Relaxed surfaces of NiAuBi2 (P-3m1)

Miller indices refer to the conventional cell with roughly a = 4.4 Å, c = 5.4 Å. A slab's termination, or an adsorbate's site, needn't be the most stable one. Unless it was free, the lattice is the bulk crystal's, which may come from another functional.

A (11-20) slab (4 Au, 8 Bi and 4 Ni atoms), relaxed in r2SCAN:
16
Lattice="5.4572 0 0 0 7.5521 0 0 0 21.0003" pbc="T T F"
Bi 1.029 1.413 7.205
Bi 4.428 6.139 7.205
Au 2.729 3.776 7.463
Ni 0 3.776 7.644
Au 2.729 0 9.081
Ni 0 0 9.354
Bi 4.261 2.436 9.527
Bi 1.196 5.116 9.527
Bi 1.196 1.34 11.474
Bi 4.261 6.213 11.474
Ni 0 3.776 11.647
Au 2.729 3.776 11.92
Ni 0 0 13.356
Au 2.729 0 13.537
Bi 4.428 2.363 13.796
Bi 1.029 5.189 13.796

A (11-20) slab with H2O added as an adsorbate (8 Au, 16 Bi, 2 H, 8 Ni and 1 O atoms), relaxed in r2SCAN with the first 16 atoms held:
35
Lattice="5.4572 7.5521 0 -5.4572 7.5521 0 0 0 21.0003" pbc="T T F"
Bi -1.029 6.139 5.955
Bi 4.428 6.139 5.955
Bi -4.428 8.965 5.955
Bi 1.029 8.965 5.955
Au -2.729 3.776 6.213
Au 2.729 3.776 6.213
Ni 0 3.776 6.394
Ni 0 11.328 6.394
Au -2.729 7.552 7.831
Au 2.729 7.552 7.831
Ni 0 0 8.104
Ni 0 7.552 8.104
Bi -1.196 2.436 8.277
Bi 1.196 5.116 8.277
Bi -1.196 9.989 8.277
Bi 1.196 12.668 8.277
Bi 4.265 6.235 10.206
Bi -4.272 8.866 10.213
Bi -1.153 6.264 10.301
Bi 1.147 8.845 10.31
Ni -0.014 3.769 10.362
Ni 0.003 11.335 10.366
Au -2.73 11.324 10.55
Au 2.723 11.331 10.622
Ni 5.449 7.55 12.13
Au 2.753 7.51 12.334
Au -2.765 7.569 12.335
Ni -0.011 7.557 12.326
Bi -1.055 2.36 12.526
Bi 1.088 5.104 12.495
Bi -1.112 9.99 12.503
Bi 1.032 12.739 12.532
O -0.011 7.654 14.526
H -0.732 7.08 14.812
H 0.805 7.228 14.817

A (11-20) slab with H2O added as an adsorbate (8 Au, 16 Bi, 2 H, 8 Ni and 1 O atoms), relaxed in r2SCAN with the first 16 atoms held:
35
Lattice="5.4572 7.5521 0 -5.4572 7.5521 0 0 0 21.0003" pbc="T T F"
Bi -1.029 6.139 5.955
Bi 4.428 6.139 5.955
Bi -4.428 8.965 5.955
Bi 1.029 8.965 5.955
Au -2.729 3.776 6.213
Au 2.729 3.776 6.213
Ni 0 3.776 6.394
Ni 0 11.328 6.394
Au -2.729 7.552 7.831
Au 2.729 7.552 7.831
Ni 0 0 8.104
Ni 0 7.552 8.104
Bi -1.196 2.436 8.277
Bi 1.196 5.116 8.277
Bi -1.196 9.989 8.277
Bi 1.196 12.668 8.277
Bi -1.198 6.225 10.234
Bi 4.26 6.225 10.223
Bi -4.257 8.881 10.22
Bi 1.191 8.882 10.232
Ni 0.007 3.776 10.381
Ni -0.001 11.334 10.403
Au -2.724 3.773 10.627
Au -2.724 11.328 10.656
Ni -5.455 7.549 12.113
Ni 0.002 7.55 12.127
Au 2.724 7.548 12.326
Au -2.729 7.568 12.313
Bi -1.04 2.357 12.535
Bi 1.029 5.182 12.547
Bi -1.03 9.911 12.55
Bi 1.063 12.742 12.542
H 3.826 6.107 14.179
O -1.23 13.052 14.822
H -0.976 13.62 15.556

A (11-20) slab with NH3 added as an adsorbate (8 Au, 16 Bi, 3 H, 1 N and 8 Ni atoms), relaxed in r2SCAN with the first 16 atoms held:
36
Lattice="5.4572 7.5521 0 -5.4572 7.5521 0 0 0 21.0003" pbc="T T F"
Bi -1.029 6.139 5.955
Bi 4.428 6.139 5.955
Bi -4.428 8.965 5.955
Bi 1.029 8.965 5.955
Au -2.729 3.776 6.213
Au 2.729 3.776 6.213
Ni 0 3.776 6.394
Ni 0 11.328 6.394
Au -2.729 7.552 7.831
Au 2.729 7.552 7.831
Ni 0 0 8.104
Ni 0 7.552 8.104
Bi -1.196 2.436 8.277
Bi 1.196 5.116 8.277
Bi -1.196 9.989 8.277
Bi 1.196 12.668 8.277
Bi -1.192 6.242 10.2
Bi 1.188 8.858 10.203
Bi 4.33 6.274 10.337
Bi -4.335 8.831 10.339
Ni 0.007 3.79 10.355
Ni -0.014 11.314 10.358
Au 2.724 11.326 10.514
Au 2.726 3.775 10.614
Ni -0.002 7.547 12.134
Au -2.689 7.508 12.336
Au 2.685 7.582 12.339
Ni -0.002 15.099 12.44
Bi -1.123 2.463 12.486
Bi 1.039 5.18 12.528
Bi -1.046 9.914 12.523
Bi 1.11 12.635 12.489
N -5.425 7.593 14.494
H 0.486 0.886 14.825
H 4.542 7.581 14.857
H 0.531 14.359 14.898

A (11-20) slab with NH3 added as an adsorbate (8 Au, 16 Bi, 3 H, 1 N and 8 Ni atoms), relaxed in r2SCAN with the first 16 atoms held:
36
Lattice="5.4572 7.5521 0 -5.4572 7.5521 0 0 0 21.0003" pbc="T T F"
Bi -1.029 6.139 5.955
Bi 4.428 6.139 5.955
Bi -4.428 8.965 5.955
Bi 1.029 8.965 5.955
Au -2.729 3.776 6.213
Au 2.729 3.776 6.213
Ni 0 3.776 6.394
Ni 0 11.328 6.394
Au -2.729 7.552 7.831
Au 2.729 7.552 7.831
Ni 0 0 8.104
Ni 0 7.552 8.104
Bi -1.196 2.436 8.277
Bi 1.196 5.116 8.277
Bi -1.196 9.989 8.277
Bi 1.196 12.668 8.277
Bi -1.221 6.228 10.198
Bi -4.231 8.885 10.193
Ni -0.003 3.775 10.337
Bi 4.233 6.256 10.253
Bi 1.24 8.848 10.257
Ni 0.001 11.326 10.407
Au -2.705 11.332 10.646
Au 2.71 11.333 10.64
Ni -0.024 7.533 12.102
Ni -5.423 7.578 12.092
Au -2.725 7.56 12.333
Au 2.715 7.569 12.363
Bi -0.971 2.416 12.491
Bi 0.962 5.128 12.487
Bi -1.026 9.901 12.55
Bi 1.038 12.763 12.544
N 2.921 7.31 14.814
H 3.369 6.421 14.998
H 3.49 8.044 15.218
H 2.013 7.314 15.263
